Relaxed structures: amorphous Zr93Hf7 oxide

A learned potential made each cell by melting and quenching, and DFT then relaxed it at 0 K.

A cell of the glass, with its volume free (Hf3O68Zr31), relaxed in r2SCAN+rVV10:
102
Lattice="10.7969 0 0 0 10.7969 0 0 0 10.7969" pbc="T T T"
O 4.35 3.017 0.667
O 8.478 10.266 0.84
O 10.75 4.606 0.873
O 6.662 1.676 1.179
Zr 1.358 9.436 1.163
Zr 1.158 6.24 1.301
Zr 4.515 8.639 1.392
Zr 4.305 1.115 1.541
O 6.509 4.271 1.503
Hf 1.278 3.078 1.633
Zr 4.534 4.951 1.577
O 10.26 8.496 1.832
O 0.105 1.35 1.918
O 2.468 4.8 1.949
O 3.2 10.227 1.868
O 5.755 10.226 1.908
Zr 8.891 1.061 2.016
O 5.33 6.78 2.076
O 2.343 7.763 2.23
O 8.7 3.069 2.542
O 2.617 2.033 2.789
Zr 6.6 2.936 3.034
O 1.202 10.156 3.073
O 0.084 5.999 3.281
O 4.841 4.058 3.39
O 4.992 1.463 3.497
O 0.4 3.294 3.493
O 4.667 8.647 3.538
O 8.282 6.233 3.557
Zr 9.485 7.917 3.577
O 7.572 8.808 3.632
O 7.389 1.023 3.687
O 9.622 0.203 3.847
Zr 9.503 4.36 3.888
Zr 6.4 7.154 3.855
Zr 0.624 1.127 3.988
Zr 2.583 9.058 4.099
Zr 5.754 10.342 4.134
Zr 3.582 2.944 4.573
O 7.578 3.785 4.627
O 0.554 8.122 4.579
Zr 1.327 6.122 5.041
O 2.6 4.607 5.11
O 3.725 10.452 5.135
O 5.753 5.788 5.222
O 2.999 7.382 5.266
Zr 8.416 1.036 5.51
O 10.114 2.137 5.522
O 1.049 10.304 5.534
O 1.994 1.954 5.552
O 6.022 8.28 5.701
O 10.551 4.859 5.802
O 9.144 7.791 5.816
O 6.551 0.018 5.994
O 4.936 2.726 6.061
Zr 6.539 4.189 6.406
Hf 10.693 8.959 6.498
Zr 4.608 6.929 6.56
O 9.031 10.223 6.644
Zr 2.444 0.293 6.791
O 7.425 2.293 6.837
O 0.712 6.983 6.845
Zr 0.641 3.117 6.877
O 8.244 4.792 7.111
Zr 9.437 6.288 7.293
Zr 7.273 9.132 7.27
Zr 5.78 1.442 7.732
O 5.359 5.376 7.712
O 0.874 1.117 7.824
O 2.246 3.705 7.87
O 3.045 6.395 7.877
O 2.337 9.199 7.877
O 7.705 7.221 8
O 3.882 0.6 8.061
O 5.221 7.976 8.207
O 6.02 10.287 8.423
O 10.288 3.108 8.545
O 10.371 8.385 8.457
O 5.085 3.107 8.788
Zr 3.618 4.71 8.883
Zr 1.424 7.201 8.861
O 10.474 5.755 8.979
Zr 4.112 9.531 9.058
O 8.131 9.589 9.234
O 6.981 1.545 9.444
Zr 0.143 1.387 9.729
Zr 6.597 6.719 9.66
O 7.626 4.654 9.819
Hf 9.559 4.231 10.04
O 2.243 5.747 10.242
O 5.07 5.425 10.382
O 4.648 0.167 10.533
Zr 6.301 3.2 10.473
Zr 9.46 8.693 10.462
O 0.252 10.304 10.49
Zr 6.765 10.584 10.533
O 1.631 2.232 10.638
O 5.801 8.524 10.582
O 3.023 8.708 10.583
O 8.231 7.147 10.735
O 0.631 7.698 10.733
O 9.389 2.284 10.771

A cell of the glass, with its volume free (Hf3O68Zr31), relaxed in r2SCAN+rVV10:
102
Lattice="10.8672 0 0 0 10.8672 0 0 0 10.8672" pbc="T T T"
O 9.105 0.633 0.015
O 1.162 9.941 0.045
Zr 9.844 9.255 0.121
Zr 9.931 2.687 0.334
O 4.894 8.855 0.3
Zr 2.692 8.007 0.38
O 9.201 7.318 0.454
Zr 2.375 2.921 0.573
O 1.019 7.089 0.702
O 9.495 4.669 0.932
O 7.815 9.501 0.894
O 6.859 4.757 1.013
O 3.925 6.375 1.006
O 0.717 1.716 1.13
O 4.551 3.711 1.315
O 6.647 7.308 1.396
Zr 7.68 0.414 1.746
O 5.92 1.314 1.817
O 3.157 1.124 1.914
O 8.417 2.32 1.884
Zr 1.555 10.808 1.863
O 1.999 4.213 1.989
Zr 8.314 6.122 1.997
O 2.94 9.133 2.015
O 10.251 10.246 2.007
Zr 5.055 8.166 2.223
Zr 6.472 3.294 2.344
Zr 3.594 4.992 2.757
O 9.995 6.391 3.093
O 5.698 9.683 3.307
Zr 4.507 0.807 3.422
O 7.998 4.468 3.472
O 4.097 6.92 3.513
O 5.403 4.499 3.687
O 1.164 0.013 3.838
O 7.899 0.043 3.784
O 9.088 8.746 3.865
O 7.14 6.934 3.969
Zr 9.953 10.681 3.984
O 3.531 2.412 4.072
O 6.089 1.977 4.209
O 0.547 3.334 4.456
Hf 9.544 3.775 4.709
O 2.751 5.012 4.667
Zr 10.443 7.442 4.696
O 1.561 8.022 4.67
Zr 7.22 8.89 4.722
O 9.383 1.678 4.986
Zr 6.584 5.322 5.06
O 3.763 10.555 5.076
Hf 2.286 3.088 5.358
Zr 3.325 6.943 5.355
O 9.891 5.588 5.541
Zr 7.385 1.474 5.573
O 10.553 9.693 5.606
Zr 1.823 10.044 5.615
O 7.564 3.63 5.784
O 5.439 7.987 5.861
O 6.512 10.538 6.013
O 1.497 1.248 6.158
O 4.669 5.624 6.439
O 8.226 8.431 6.427
O 3.066 8.592 6.722
O 2.068 6.202 6.836
O 9.722 3.482 6.921
O 10.75 7.448 6.922
Zr 4.845 9.812 6.852
O 7.233 5.733 7.065
O 3.877 3.029 7.2
Zr 10.858 1.807 7.334
O 1.354 3.725 7.271
Zr 10.831 5.296 7.359
O 9.282 0.416 7.457
O 6.974 1.958 7.583
Zr 9.662 9.169 7.565
O 1.075 9.89 7.632
Zr 5.748 6.88 7.789
O 3.869 0.308 7.966
Zr 7.828 3.954 7.998
Zr 3.149 4.747 7.968
Hf 1.582 7.826 8.091
O 5.768 8.83 8.433
O 9.458 5.316 8.817
Zr 4.755 2.072 8.9
O 1.245 5.985 9.03
O 4.189 6.232 8.975
Zr 7.987 0.789 9.119
O 0.662 1.324 9.086
O 6.067 3.855 9.145
Zr 2.162 10.829 9.239
O 10.674 8.351 9.271
O 8.376 9.515 9.274
O 8.839 2.692 9.396
O 2.794 8.775 9.384
O 6.602 6.571 9.679
O 6.161 0.843 9.818
O 3.571 3.85 9.805
O 3.264 1.374 10.165
Zr 6.682 8.46 10.387
O 0.666 3.833 10.514
Zr 5.228 5.126 10.623
Zr 10.657 5.841 10.575
